Relaxed structures from a DFT study of the etch step (*O)2SiF2 + HF(g) + NH3(g) → (*O)SiF3 + *OH + NH3(g) (HF breaking the Si-O back bond, with NH3 as the proton's relay; once the site has reacted with 1 HF) on amorphous SiO2 with 4.1 OH per nm²

They can include metastable forms and reference structures, such as a clean host or a free molecule. Learned potentials proposed many of the starting structures, and made any amorphous part.

A slab (F3H16NO59Si29), relaxed in r2SCAN+rVV10 with the first 34 atoms held:
108
Lattice="12.0481 0 0 -0.1842 12.0409 0 0 0 25" pbc="T T F"
H 6.495 8.504 6
H 1.397 2.37 6.221
H 5.891 4.253 6.189
H 11.44 11.547 6.235
O 0.269 11.591 6.618
O 0.771 2.226 6.933
O 8.161 3.645 7.092
H 10.633 4.226 7.212
Si 6.606 3.958 7.436
Si 6.571 8.685 7.449
Si 0.771 0.764 7.654
O 7.192 10.182 7.744
H 2.94 4.14 7.884
Si 9.444 3.98 8.027
O 5.941 2.668 8.148
O 7.549 7.546 8.092
O 5.076 8.57 8.086
O 2.237 0.405 8.21
O 6.488 5.182 8.481
O 9.145 0.083 8.704
O 11.695 0.874 8.784
O 9.067 5.368 8.81
O 3.884 10.753 8.875
O 9.703 2.679 8.951
Si 7.654 6.183 8.968
Si 7.948 10.878 9.001
Si 3.326 0.06 9.347
Si 10.2 1.178 9.301
Si 4.285 9.267 9.312
O 8.806 9.659 9.647
O 2.968 8.441 9.835
O 6.863 11.426 10.101
O 5.329 9.28 10.562
O 2.308 11.819 10.685
Si 2.995 4.288 9.337
O 2.93 5.877 9.504
O 4.458 1.172 9.654
Si 5.349 2.52 9.656
O 4.381 3.763 9.977
O 1.814 3.549 10.167
O 7.374 6.44 10.541
Si 2.901 7.031 10.602
O 6.512 2.612 10.782
O 10.283 1.04 10.903
Si 9.19 9.513 11.215
O 11.695 3.155 11.447
O 1.52 6.935 11.41
O 4.242 6.991 11.523
O 10.639 10.114 11.495
O 9.001 3.166 11.735
Si 1.241 3.27 11.658
O 9.097 7.975 11.709
Si 7.066 11.479 11.718
Si 10.395 2.323 11.893
Si 5.039 8.367 11.905
Si 7.569 2.432 11.992
Si 7.755 7.08 11.971
Si 1.989 0.258 12.144
O 7.907 0.856 12.081
O 8.113 10.321 12.1
H 10.768 6.704 12.209
O 1.947 1.907 12.258
O 11.302 5.925 12.418
O 0.308 11.8 12.403
O 6.48 7.941 12.509
O 1.478 4.574 12.636
Si 0.853 6.097 12.622
O 5.813 11.311 12.729
O 4.032 9.157 12.877
Si 11.303 10.683 12.86
O 8.167 6.017 13.1
O 2.761 11.527 13.196
O 10.646 1.913 13.421
O 7.035 2.832 13.464
O -0.07 9.353 13.486
O 1.169 6.983 13.946
Si 3.319 10.179 13.919
O 10.225 11.377 13.856
H 10.321 4.259 14.095
Si 5.866 11.314 14.389
Si 10.194 0.822 14.545
Si 0.846 8.486 14.497
Si 8.82 5.84 14.577
H 3.02 2.355 14.66
O 9.62 4.45 14.723
O 2.211 9.315 14.722
Si 7.251 1.962 14.848
H 7.964 10.571 14.84
O 6.089 0.814 14.889
O 8.632 1.107 14.858
O 9.748 7.148 14.896
O 4.471 10.692 14.923
O 7.033 10.369 14.965
H 4.087 1.361 15.408
F 1.39 0.078 15.52
H 2.181 0.817 15.516
N 3.152 1.762 15.473
O 7.655 5.661 15.703
H 7.02 6.366 15.846
O -0.038 8.273 15.841
H 11.949 0.632 15.881
O 11.026 0.969 15.895
O 7.013 2.909 16.114
H 7.28 3.841 16.072
Si 10.436 8.02 16.067
F 9.688 9.403 16.124
H 3.13 2.355 16.295
F 10.239 7.314 17.452

A slab (F3H16NO59Si29), relaxed in r2SCAN+rVV10 with the first 34 atoms held:
108
Lattice="12.0481 0 0 -0.1842 12.0409 0 0 0 25" pbc="T T F"
H 6.495 8.504 6
H 1.397 2.37 6.221
H 5.891 4.253 6.189
H 11.44 11.547 6.235
O 0.269 11.591 6.618
O 0.771 2.226 6.933
O 8.161 3.645 7.092
H 10.633 4.226 7.212
Si 6.606 3.958 7.436
Si 6.571 8.685 7.449
Si 0.771 0.764 7.654
O 7.192 10.182 7.744
H 2.94 4.14 7.884
Si 9.444 3.98 8.027
O 5.941 2.668 8.148
O 7.549 7.546 8.092
O 5.076 8.57 8.086
O 2.237 0.405 8.21
O 6.488 5.182 8.481
O 9.145 0.083 8.704
O 11.695 0.874 8.784
O 9.067 5.368 8.81
O 3.884 10.753 8.875
O 9.703 2.679 8.951
Si 7.654 6.183 8.968
Si 7.948 10.878 9.001
Si 3.326 0.06 9.347
Si 10.2 1.178 9.301
Si 4.285 9.267 9.312
O 8.806 9.659 9.647
O 2.968 8.441 9.835
O 6.863 11.426 10.101
O 5.329 9.28 10.562
O 2.308 11.819 10.685
Si 2.999 4.282 9.332
O 2.924 5.869 9.514
O 4.457 1.171 9.658
Si 5.351 2.519 9.658
O 4.385 3.763 9.979
O 1.818 3.502 10.125
O 7.363 6.446 10.537
Si 2.885 7.031 10.605
O 6.515 2.604 10.784
O 10.291 1.056 10.904
Si 9.177 9.504 11.216
O 11.697 3.182 11.438
O 1.5 6.94 11.397
O 4.227 6.995 11.529
O 10.634 10.099 11.488
Si 1.245 3.279 11.624
O 9.002 3.164 11.739
O 9.079 7.974 11.718
Si 7.061 11.484 11.718
Si 10.404 2.348 11.891
Si 5.028 8.368 11.905
Si 7.572 2.433 11.996
Si 7.742 7.068 11.975
Si 1.984 0.257 12.138
O 7.911 0.855 12.091
O 8.112 10.328 12.104
H 10.824 6.734 12.164
O 1.919 1.903 12.253
O 11.324 5.955 12.434
O 0.309 11.779 12.421
O 6.467 7.938 12.514
O 1.544 4.581 12.568
Si 0.873 6.085 12.636
O 5.805 11.318 12.725
Si 11.31 10.644 12.848
O 4.01 9.173 12.865
O 8.146 5.992 13.086
O 2.731 11.556 13.237
O 10.694 1.859 13.396
O 7.043 2.835 13.47
O -0.059 9.324 13.476
O 1.282 7.006 13.915
Si 3.323 10.192 13.92
O 10.241 11.331 13.873
Si 5.864 11.327 14.388
Si 10.179 0.79 14.484
H 1.985 2.467 14.489
Si 0.875 8.464 14.486
Si 8.818 5.758 14.552
O 9.585 4.363 14.67
H 10.573 4.403 14.745
O 2.192 9.373 14.745
H 7.951 10.487 14.692
Si 7.257 1.964 14.85
O 6.113 0.816 14.894
O 8.651 1.098 14.864
O 9.778 7.042 14.896
O 4.476 10.692 14.924
F 0.05 4.631 14.978
O 7.033 10.371 14.951
H 0.72 3.748 15.139
N 1.453 2.69 15.325
H 0.823 1.913 15.529
O 7.598 5.646 15.643
H 6.859 6.253 15.563
O 11.117 0.92 15.814
O -0.013 8.223 15.82
H 7.304 3.853 16.047
H 2.101 2.797 16.096
O 7.101 2.906 16.132
Si 10.481 7.878 16.075
F 9.699 9.24 16.223
H 10.677 1.237 16.606
F 10.365 7.118 17.442

A slab (F3H16NO59Si29), relaxed in r2SCAN+rVV10 with the first 34 atoms held:
108
Lattice="12.0481 0 0 -0.1842 12.0409 0 0 0 25" pbc="T T F"
H 6.495 8.504 6
H 1.397 2.37 6.221
H 5.891 4.253 6.189
H 11.44 11.547 6.235
O 0.269 11.591 6.618
O 0.771 2.226 6.933
O 8.161 3.645 7.092
H 10.633 4.226 7.212
Si 6.606 3.958 7.436
Si 6.571 8.685 7.449
Si 0.771 0.764 7.654
O 7.192 10.182 7.744
H 2.94 4.14 7.884
Si 9.444 3.98 8.027
O 5.941 2.668 8.148
O 7.549 7.546 8.092
O 5.076 8.57 8.086
O 2.237 0.405 8.21
O 6.488 5.182 8.481
O 9.145 0.083 8.704
O 11.695 0.874 8.784
O 9.067 5.368 8.81
O 3.884 10.753 8.875
O 9.703 2.679 8.951
Si 7.654 6.183 8.968
Si 7.948 10.878 9.001
Si 3.326 0.06 9.347
Si 10.2 1.178 9.301
Si 4.285 9.267 9.312
O 8.806 9.659 9.647
O 2.968 8.441 9.835
O 6.863 11.426 10.101
O 5.329 9.28 10.562
O 2.308 11.819 10.685
Si 2.994 4.279 9.332
O 2.926 5.866 9.506
O 4.462 1.169 9.66
Si 5.353 2.519 9.66
O 4.376 3.754 9.983
O 1.803 3.502 10.124
O 7.359 6.43 10.539
Si 2.886 7.028 10.601
O 6.524 2.618 10.782
O 10.324 1.071 10.904
Si 9.174 9.499 11.216
O 1.505 6.916 11.395
O 11.69 3.246 11.489
O 4.225 6.994 11.527
O 10.633 10.095 11.48
Si 1.262 3.281 11.636
O 9.047 7.984 11.71
Si 7.067 11.493 11.714
O 9.021 3.169 11.75
Si 10.418 2.341 11.91
Si 5.027 8.365 11.904
Si 7.581 2.439 11.995
H 10.961 5.3 11.978
Si 7.74 7.068 11.975
Si 1.974 0.246 12.137
O 7.931 0.864 12.068
O 8.116 10.34 12.106
O 1.906 1.894 12.25
O 0.296 11.78 12.414
O 11.34 5.996 12.522
O 6.457 7.928 12.519
O 1.601 4.574 12.572
Si 0.898 6.072 12.649
O 5.808 11.345 12.719
Si 11.302 10.637 12.841
O 4.012 9.177 12.862
O 8.145 5.993 13.089
O 2.718 11.547 13.239
O 10.722 1.847 13.408
O 7.055 2.828 13.471
O -0.046 9.343 13.49
O 1.271 7.008 13.916
Si 3.323 10.189 13.922
O 10.213 11.314 13.853
Si 5.867 11.333 14.381
Si 10.187 0.772 14.481
H 2.004 2.447 14.54
Si 8.845 5.777 14.544
Si 0.874 8.468 14.489
O 9.649 4.398 14.607
H 7.93 10.422 14.557
H 10.624 4.437 14.777
O 2.203 9.362 14.752
O 6.12 0.816 14.903
O 8.66 1.087 14.851
Si 7.27 1.959 14.854
O 9.761 7.079 14.925
O 7.044 10.375 14.927
O 4.478 10.7 14.919
F 0.101 4.638 15.063
H 0.756 3.757 15.212
N 1.491 2.682 15.384
H 0.857 1.916 15.606
O 7.638 5.613 15.647
H 6.891 6.213 15.591
O 11.157 0.93 15.783
O -0.004 8.23 15.83
H 7.339 3.85 16.046
H 2.158 2.786 16.14
O 7.119 2.905 16.131
Si 10.492 7.889 16.1
F 9.733 9.262 16.287
H 10.836 0.581 16.617
F 10.391 7.113 17.46

A slab (F3H16NO59Si29), relaxed in r2SCAN+rVV10 with the first 34 atoms held:
108
Lattice="12.0481 0 0 -0.1842 12.0409 0 0 0 25" pbc="T T F"
H 6.495 8.504 6
H 1.397 2.37 6.221
H 5.891 4.253 6.189
H 11.44 11.547 6.235
O 0.269 11.591 6.618
O 0.771 2.226 6.933
O 8.161 3.645 7.092
H 10.633 4.226 7.212
Si 6.606 3.958 7.436
Si 6.571 8.685 7.449
Si 0.771 0.764 7.654
O 7.192 10.182 7.744
H 2.94 4.14 7.884
Si 9.444 3.98 8.027
O 5.941 2.668 8.148
O 7.549 7.546 8.092
O 5.076 8.57 8.086
O 2.237 0.405 8.21
O 6.488 5.182 8.481
O 9.145 0.083 8.704
O 11.695 0.874 8.784
O 9.067 5.368 8.81
O 3.884 10.753 8.875
O 9.703 2.679 8.951
Si 7.654 6.183 8.968
Si 7.948 10.878 9.001
Si 3.326 0.06 9.347
Si 10.2 1.178 9.301
Si 4.285 9.267 9.312
O 8.806 9.659 9.647
O 2.968 8.441 9.835
O 6.863 11.426 10.101
O 5.329 9.28 10.562
O 2.308 11.819 10.685
Si 3.001 4.29 9.333
O 2.945 5.88 9.491
O 4.454 1.172 9.653
Si 5.35 2.518 9.657
O 4.381 3.76 9.978
O 1.813 3.561 10.162
O 7.371 6.441 10.54
Si 2.918 7.028 10.594
O 6.503 2.601 10.788
O 10.281 1.05 10.901
Si 9.175 9.505 11.217
O 11.671 3.181 11.409
O 1.546 6.929 11.409
O 4.257 6.985 11.515
O 10.627 10.105 11.496
Si 1.21 3.27 11.634
O 8.982 3.163 11.724
O 9.091 7.97 11.716
Si 7.057 11.478 11.72
Si 10.382 2.345 11.886
Si 5.047 8.364 11.903
Si 7.56 2.426 11.999
Si 7.756 7.061 11.979
Si 1.974 0.253 12.138
O 7.902 0.85 12.087
O 8.103 10.317 12.102
O 1.898 1.903 12.248
H 10.771 6.758 12.152
O 11.301 5.972 12.335
O 0.304 11.77 12.416
O 6.481 7.932 12.516
O 1.454 4.565 12.638
Si 0.834 6.102 12.598
O 5.801 11.308 12.729
O 4.014 9.156 12.856
Si 11.297 10.649 12.862
O 8.173 5.993 13.095
O 2.721 11.541 13.233
O 10.686 1.863 13.38
O 7.032 2.824 13.472
O -0.073 9.313 13.473
O 1.176 6.958 13.941
Si 3.322 10.178 13.907
O 10.243 11.329 13.897
Si 5.865 11.315 14.394
Si 10.221 0.801 14.509
H 1.947 3.737 14.536
Si 0.849 8.46 14.49
O 9.584 4.327 14.558
Si 8.855 5.745 14.551
O 2.197 9.327 14.715
O 8.67 1.102 14.847
H 7.954 10.546 14.833
O 6.128 0.8 14.902
Si 7.274 1.952 14.851
O 9.857 6.995 14.901
O 4.469 10.679 14.915
O 7.022 10.343 14.953
H 1.865 2.223 15.175
H 10.332 4.111 15.162
N 1.748 3.209 15.384
O 7.67 5.666 15.681
O 11.177 0.922 15.796
H 0.57 3.424 15.76
H 7.048 6.392 15.763
O -0.014 8.254 15.846
O 7.088 2.9 16.126
H 2.423 3.463 16.097
F 11.519 3.565 16.109
H 7.309 3.842 16.054
Si 10.475 7.906 16.074
F 9.654 9.249 16.131
H 11.224 1.829 16.158
F 10.325 7.2 17.464

A slab (F3H13O59Si29), relaxed in r2SCAN+rVV10 with the first 34 atoms held:
104
Lattice="12.0481 0 0 -0.1842 12.0409 0 0 0 25" pbc="T T F"
H 6.495 8.504 6
H 1.397 2.37 6.221
H 5.891 4.253 6.189
H 11.44 11.547 6.235
O 0.269 11.591 6.618
O 0.771 2.226 6.933
O 8.161 3.645 7.092
H 10.633 4.226 7.212
Si 6.606 3.958 7.436
Si 6.571 8.685 7.449
Si 0.771 0.764 7.654
O 7.192 10.182 7.744
H 2.94 4.14 7.884
Si 9.444 3.98 8.027
O 5.941 2.668 8.148
O 7.549 7.546 8.092
O 5.076 8.57 8.086
O 2.237 0.405 8.21
O 6.488 5.182 8.481
O 9.145 0.083 8.704
O 11.695 0.874 8.784
O 9.067 5.368 8.81
O 3.884 10.753 8.875
O 9.703 2.679 8.951
Si 7.654 6.183 8.968
Si 7.948 10.878 9.001
Si 3.326 0.06 9.347
Si 10.2 1.178 9.301
Si 4.285 9.267 9.312
O 8.806 9.659 9.647
O 2.968 8.441 9.835
O 6.863 11.426 10.101
O 5.329 9.28 10.562
O 2.308 11.819 10.685
Si 2.983 4.281 9.343
O 2.892 5.87 9.526
O 4.456 1.174 9.651
Si 5.35 2.521 9.661
O 4.378 3.765 9.974
O 1.804 3.537 10.171
O 7.311 6.446 10.524
Si 2.891 7.036 10.611
O 6.507 2.604 10.797
O 10.297 1.051 10.904
Si 9.196 9.468 11.212
O 11.66 3.215 11.45
O 1.521 6.97 11.45
O 4.238 6.989 11.523
O 10.674 9.987 11.536
Si 1.211 3.277 11.66
O 9.059 7.924 11.685
Si 7.083 11.462 11.719
O 8.989 3.152 11.771
Si 10.395 2.332 11.907
Si 5.016 8.378 11.894
Si 7.555 2.418 12.019
Si 7.689 7.072 11.954
O 7.907 0.842 12.094
O 8.142 10.309 12.086
Si 1.991 0.246 12.151
O 1.846 1.88 12.237
H 10.811 6.747 12.208
O 11.325 5.995 12.537
O 6.456 7.987 12.514
O 0.376 11.633 12.47
O 1.484 4.584 12.631
Si 0.896 6.113 12.671
O 5.837 11.257 12.73
O 3.981 9.178 12.821
Si 11.308 10.571 12.91
O 7.997 5.968 13.078
O 2.824 11.617 13.222
O 10.701 1.852 13.404
O 7.026 2.805 13.495
O 11.884 9.249 13.662
Si 3.366 10.235 13.883
O 10.227 11.318 13.852
O 1.246 6.978 14.01
H 10.461 5.415 14.133
Si 5.932 11.274 14.392
Si 10.209 0.761 14.503
H 7.47 9.613 14.538
Si 8.482 6.185 14.621
Si 0.925 8.472 14.569
O 2.219 9.42 14.676
O 8.557 7.813 14.778
O 6.171 0.745 14.926
O 8.705 1.17 14.884
Si 7.269 1.932 14.876
O 9.854 5.389 14.892
O 7.208 10.457 14.929
O 4.538 10.627 14.908
H 9.015 8.196 15.536
O 7.421 5.556 15.693
O 11.174 0.763 15.799
H 6.625 6.061 15.873
H 7.235 3.832 16.046
O 0.332 8.266 16.063
O 7.092 2.876 16.152
H 11.05 1.44 16.465
F 10.042 9.031 16.876
Si 11.565 8.887 17.274
F 0.039 10.298 17.689
F 11.631 7.94 18.513

A slab (F3H13O59Si29), relaxed in r2SCAN+rVV10 with the first 34 atoms held:
104
Lattice="12.0481 0 0 -0.1842 12.0409 0 0 0 25" pbc="T T F"
H 6.495 8.504 6
H 1.397 2.37 6.221
H 5.891 4.253 6.189
H 11.44 11.547 6.235
O 0.269 11.591 6.618
O 0.771 2.226 6.933
O 8.161 3.645 7.092
H 10.633 4.226 7.212
Si 6.606 3.958 7.436
Si 6.571 8.685 7.449
Si 0.771 0.764 7.654
O 7.192 10.182 7.744
H 2.94 4.14 7.884
Si 9.444 3.98 8.027
O 5.941 2.668 8.148
O 7.549 7.546 8.092
O 5.076 8.57 8.086
O 2.237 0.405 8.21
O 6.488 5.182 8.481
O 9.145 0.083 8.704
O 11.695 0.874 8.784
O 9.067 5.368 8.81
O 3.884 10.753 8.875
O 9.703 2.679 8.951
Si 7.654 6.183 8.968
Si 7.948 10.878 9.001
Si 3.326 0.06 9.347
Si 10.2 1.178 9.301
Si 4.285 9.267 9.312
O 8.806 9.659 9.647
O 2.968 8.441 9.835
O 6.863 11.426 10.101
O 5.329 9.28 10.562
O 2.308 11.819 10.685
Si 2.985 4.283 9.342
O 2.888 5.871 9.529
O 4.456 1.175 9.652
Si 5.35 2.522 9.662
O 4.38 3.768 9.972
O 1.807 3.535 10.168
O 7.303 6.456 10.518
Si 2.888 7.037 10.613
O 6.5 2.604 10.806
O 10.298 1.055 10.904
Si 9.193 9.468 11.213
O 11.656 3.227 11.429
O 1.518 6.975 11.454
O 4.236 6.99 11.525
O 10.667 9.992 11.544
Si 1.206 3.28 11.653
O 9.055 7.924 11.689
Si 7.083 11.463 11.719
O 8.984 3.157 11.765
Si 10.394 2.345 11.895
Si 5.016 8.378 11.895
Si 7.555 2.417 12.024
Si 7.685 7.069 11.951
Si 1.989 0.25 12.149
O 7.909 0.841 12.089
O 8.139 10.307 12.089
O 1.837 1.882 12.232
H 10.797 6.749 12.245
O 11.319 5.99 12.539
O 6.455 7.985 12.52
O 0.377 11.631 12.471
O 1.48 4.586 12.626
Si 0.888 6.113 12.67
O 5.841 11.255 12.734
O 3.979 9.18 12.821
Si 11.302 10.58 12.916
O 7.989 5.945 13.052
O 2.825 11.622 13.22
O 10.712 1.88 13.393
O 7.04 2.791 13.509
O 11.875 9.256 13.671
Si 3.366 10.24 13.881
O 10.235 11.332 13.871
O 1.24 6.981 14.009
H 10.423 5.234 14.147
Si 5.937 11.261 14.396
Si 10.246 0.799 14.503
H 7.491 9.615 14.472
Si 8.47 6.102 14.602
Si 0.923 8.475 14.561
O 2.214 9.428 14.673
O 8.639 7.722 14.779
O 6.193 0.725 14.94
O 8.723 1.142 14.875
Si 7.293 1.913 14.888
O 9.784 5.214 14.875
O 7.199 10.413 14.929
O 4.536 10.627 14.909
H 8.99 8.046 15.616
O 11.252 0.984 15.749
O 7.372 5.524 15.664
H 6.574 6.038 15.807
H 7.238 3.804 16.068
O 0.333 8.275 16.064
O 7.109 2.847 16.169
H 11.302 0.304 16.424
F 10.031 8.518 17.144
Si 11.553 8.918 17.248
F 11.599 10.491 17.208
F 0.029 8.444 18.636

A slab (F3H13O59Si29), relaxed in r2SCAN+rVV10 with the first 34 atoms held:
104
Lattice="12.0481 0 0 -0.1842 12.0409 0 0 0 25" pbc="T T F"
H 6.495 8.504 6
H 1.397 2.37 6.221
H 5.891 4.253 6.189
H 11.44 11.547 6.235
O 0.269 11.591 6.618
O 0.771 2.226 6.933
O 8.161 3.645 7.092
H 10.633 4.226 7.212
Si 6.606 3.958 7.436
Si 6.571 8.685 7.449
Si 0.771 0.764 7.654
O 7.192 10.182 7.744
H 2.94 4.14 7.884
Si 9.444 3.98 8.027
O 5.941 2.668 8.148
O 7.549 7.546 8.092
O 5.076 8.57 8.086
O 2.237 0.405 8.21
O 6.488 5.182 8.481
O 9.145 0.083 8.704
O 11.695 0.874 8.784
O 9.067 5.368 8.81
O 3.884 10.753 8.875
O 9.703 2.679 8.951
Si 7.654 6.183 8.968
Si 7.948 10.878 9.001
Si 3.326 0.06 9.347
Si 10.2 1.178 9.301
Si 4.285 9.267 9.312
O 8.806 9.659 9.647
O 2.968 8.441 9.835
O 6.863 11.426 10.101
O 5.329 9.28 10.562
O 2.308 11.819 10.685
Si 2.98 4.287 9.34
O 2.888 5.875 9.522
O 4.456 1.176 9.652
Si 5.345 2.526 9.66
O 4.374 3.771 9.97
O 1.803 3.54 10.168
O 7.333 6.457 10.525
Si 2.888 7.036 10.612
O 6.494 2.62 10.804
O 10.292 1.049 10.905
Si 9.195 9.493 11.216
O 11.667 3.207 11.449
O 1.518 6.963 11.451
O 4.239 6.986 11.518
O 10.668 10.027 11.529
O 8.988 3.168 11.738
Si 1.219 3.276 11.66
O 9.065 7.956 11.714
Si 7.072 11.476 11.715
Si 10.388 2.34 11.889
Si 5.021 8.371 11.896
Si 7.557 2.436 12.012
Si 7.706 7.083 11.956
O 7.895 0.859 12.09
O 8.145 10.34 12.092
Si 1.994 0.249 12.152
O 1.867 1.885 12.238
H 10.796 6.739 12.278
O 11.319 5.965 12.528
O 6.459 7.965 12.516
O 0.36 11.678 12.467
O 1.482 4.579 12.634
Si 0.887 6.109 12.674
O 5.819 11.278 12.714
O 3.987 9.171 12.824
Si 11.315 10.592 12.905
O 8.06 5.966 13.051
O 2.807 11.594 13.224
O 10.66 1.889 13.403
O 7.07 2.832 13.504
O 11.901 9.269 13.627
Si 3.349 10.209 13.89
O 10.232 11.34 13.859
H 10.373 4.752 13.97
O 1.236 6.973 14.009
Si 5.893 11.289 14.375
Si 10.212 0.787 14.5
Si 8.605 5.86 14.569
Si 0.888 8.47 14.579
O 9.717 4.701 14.68
O 2.21 9.393 14.683
H 8.01 10.663 14.77
O 6.125 0.777 14.872
O 8.669 1.068 14.865
Si 7.27 1.917 14.864
O 7.106 10.368 14.914
O 4.525 10.622 14.908
O 9.174 7.335 15.011
O 7.431 5.448 15.623
O 11.165 0.848 15.8
H 6.884 6.144 15.999
O 0.169 8.319 16.018
H 7.207 3.784 16.075
O 7.144 2.82 16.173
F 9.549 9.628 16.206
H 11.009 1.537 16.447
Si 9.124 8.139 16.397
H 0.416 7.605 16.606
F 7.651 8.096 16.956
F 10.008 7.465 17.504

A slab (F3H13O59Si29), relaxed in r2SCAN+rVV10 with the first 34 atoms held:
104
Lattice="12.0481 0 0 -0.1842 12.0409 0 0 0 25" pbc="T T F"
H 6.495 8.504 6
H 1.397 2.37 6.221
H 5.891 4.253 6.189
H 11.44 11.547 6.236
O 0.269 11.59 6.618
O 0.771 2.226 6.933
O 8.161 3.645 7.092
H 10.634 4.226 7.212
Si 6.606 3.958 7.436
Si 6.571 8.685 7.449
Si 0.771 0.764 7.654
O 7.192 10.182 7.744
H 2.94 4.14 7.884
Si 9.444 3.98 8.027
O 5.941 2.668 8.148
O 7.549 7.546 8.092
O 5.076 8.57 8.086
O 2.237 0.405 8.21
O 6.488 5.182 8.481
O 9.145 0.083 8.704
O 11.695 0.874 8.784
O 9.067 5.368 8.81
O 3.884 10.753 8.875
O 9.703 2.679 8.951
Si 7.654 6.183 8.968
Si 7.948 10.878 9
Si 3.326 0.06 9.346
Si 10.2 1.178 9.301
Si 4.285 9.267 9.312
O 8.806 9.659 9.647
O 2.968 8.441 9.835
O 6.863 11.426 10.101
O 5.329 9.28 10.562
O 2.308 11.819 10.685
Si 2.985 4.283 9.342
O 2.902 5.873 9.521
O 4.457 1.173 9.652
Si 5.35 2.521 9.661
O 4.377 3.763 9.974
O 1.803 3.545 10.172
O 7.31 6.45 10.522
Si 2.891 7.035 10.609
O 6.505 2.604 10.799
O 10.297 1.051 10.905
Si 9.197 9.47 11.212
O 11.659 3.215 11.447
O 1.516 6.962 11.44
O 4.235 6.991 11.527
O 10.674 9.989 11.535
Si 1.21 3.28 11.66
O 9.059 7.926 11.687
Si 7.084 11.463 11.719
O 8.989 3.153 11.771
Si 10.395 2.333 11.905
Si 5.015 8.379 11.896
Si 7.555 2.419 12.02
Si 7.688 7.074 11.953
O 7.905 0.843 12.095
O 8.144 10.311 12.087
Si 1.991 0.248 12.151
O 1.846 1.882 12.234
H 10.806 6.748 12.223
O 11.323 5.995 12.542
O 6.455 7.988 12.516
O 0.377 11.635 12.469
O 1.481 4.584 12.634
Si 0.894 6.114 12.669
O 5.839 11.254 12.73
O 3.979 9.181 12.822
Si 11.309 10.573 12.909
O 7.996 5.966 13.072
O 2.825 11.621 13.222
O 10.701 1.856 13.404
O 7.03 2.806 13.498
O 11.885 9.251 13.659
Si 3.366 10.238 13.884
O 10.229 11.321 13.852
O 1.252 6.985 14.001
H 10.442 5.366 14.142
Si 5.934 11.272 14.392
Si 10.213 0.764 14.503
H 7.475 9.612 14.537
Si 8.471 6.165 14.62
Si 0.925 8.476 14.566
O 2.218 9.426 14.677
O 8.573 7.789 14.793
O 6.175 0.743 14.924
O 8.709 1.169 14.887
Si 7.273 1.931 14.877
O 9.828 5.341 14.894
O 7.209 10.452 14.931
O 4.539 10.628 14.909
H 9.01 8.137 15.58
O 7.391 5.549 15.68
O 11.179 0.769 15.799
H 6.622 6.084 15.887
H 7.212 3.831 16.046
O 0.335 8.262 16.056
O 7.098 2.872 16.156
H 11.05 1.446 16.464
F 10.038 8.658 17.078
Si 11.592 8.651 17.37
F -0.072 10.064 17.908
F 11.85 7.597 18.492

A slab (F3H13O59Si29), relaxed in r2SCAN+rVV10 with the first 34 atoms held:
104
Lattice="12.0481 0 0 -0.1842 12.0409 0 0 0 25" pbc="T T F"
H 6.495 8.504 6
H 1.397 2.37 6.221
H 5.891 4.253 6.189
H 11.44 11.547 6.235
O 0.269 11.591 6.618
O 0.771 2.226 6.933
O 8.161 3.645 7.092
H 10.633 4.226 7.212
Si 6.606 3.958 7.436
Si 6.571 8.685 7.449
Si 0.771 0.764 7.654
O 7.192 10.182 7.744
H 2.94 4.14 7.884
Si 9.444 3.98 8.027
O 5.941 2.668 8.148
O 7.549 7.546 8.092
O 5.076 8.57 8.086
O 2.237 0.405 8.21
O 6.488 5.182 8.481
O 9.145 0.083 8.704
O 11.695 0.874 8.784
O 9.067 5.368 8.81
O 3.884 10.753 8.875
O 9.703 2.679 8.951
Si 7.654 6.183 8.968
Si 7.948 10.878 9.001
Si 3.326 0.06 9.347
Si 10.2 1.178 9.301
Si 4.285 9.267 9.312
O 8.806 9.659 9.647
O 2.968 8.441 9.835
O 6.863 11.426 10.101
O 5.329 9.28 10.562
O 2.308 11.819 10.685
Si 2.967 4.276 9.34
O 2.815 5.857 9.548
O 4.451 1.181 9.655
Si 5.337 2.533 9.656
O 4.377 3.785 9.964
O 1.815 3.47 10.146
O 7.344 6.426 10.537
Si 2.895 7.035 10.619
O 6.487 2.612 10.804
O 10.275 1.06 10.91
Si 9.193 9.479 11.212
O 11.691 3.175 11.45
O 1.586 7.021 11.539
O 4.286 6.956 11.462
O 10.659 10.046 11.507
Si 1.243 3.261 11.652
O 9.047 7.962 11.717
Si 7.072 11.463 11.709
O 8.976 3.164 11.753
Si 10.39 2.356 11.894
Si 5.036 8.343 11.876
Si 7.55 2.426 12.005
Si 7.719 7.06 11.968
O 7.877 0.846 12.111
O 8.148 10.337 12.097
Si 1.989 0.243 12.151
O 1.901 1.879 12.256
O 11.333 5.928 12.334
O 6.469 7.968 12.507
O 0.328 11.724 12.455
O 1.532 4.589 12.575
Si 0.851 6.091 12.645
O 5.815 11.241 12.705
O 3.978 9.122 12.803
H 10.724 6.442 12.888
Si 11.288 10.627 12.877
O 8.065 6.008 13.129
O 2.768 11.529 13.224
O 10.641 1.912 13.419
O 7.032 2.786 13.505
O 11.894 9.332 13.624
O 10.18 11.359 13.827
Si 3.325 10.141 13.87
O 1.052 6.934 14.042
Si 5.878 11.195 14.354
Si 10.202 0.803 14.495
O 10.048 6.852 14.63
Si 0.835 8.462 14.554
H 7.988 10.441 14.589
Si 8.509 6.244 14.693
O 2.205 9.305 14.671
Si 7.232 1.85 14.824
O 6.132 0.674 14.896
O 8.664 1.088 14.92
O 7.09 10.25 14.884
O 4.505 10.555 14.893
H 10.664 6.307 15.131
H 7.287 8.138 15.131
O 7.498 7.249 15.444
O 8.673 4.865 15.492
O 11.188 0.958 15.766
H 7.93 4.34 15.825
O 0.189 8.37 16.041
O 6.988 2.86 16.079
F 9.881 9.561 16.103
H 10.975 0.51 16.586
H 6.746 2.481 16.926
Si 10.976 8.782 16.918
F 10.33 7.521 17.582
F 11.421 9.756 18.067
